Relaxed crystal structures

Si7C (P-43m), relaxed in HSE06:
{"group": "P-43m", "cell": {"a": 5.162}, "sites": [["Si", "3c", 0, 0.5, 0.5], ["Si", "4e", 0.2243, 0.2243, 0.2243], ["C", "1a", 0, 0, 0]]}

Zr3PdC (Cmcm), relaxed in HSE06:
{"group": "Cmcm", "cell": {"a": 3.325, "b": 11.765, "c": 8.992}, "sites": [["Zr", "4c", 0, 0.0583, 0.25], ["Zr", "8f", 0, 0.3746, 0.0602], ["Pd", "4c", 0, 0.7494, 0.25], ["C", "4a", 0, 0, 0]]}

Al4C3 (R-3m), relaxed in HSEsol:
{"group": "R-3m", "cell": {"a": 3.321, "c": 24.837}, "sites": [["Al", "6c", 0, 0, 0.1301], ["Al", "6c", 0, 0, 0.2935], ["C", "3a", 0, 0, 0], ["C", "6c", 0, 0, 0.2167]]}
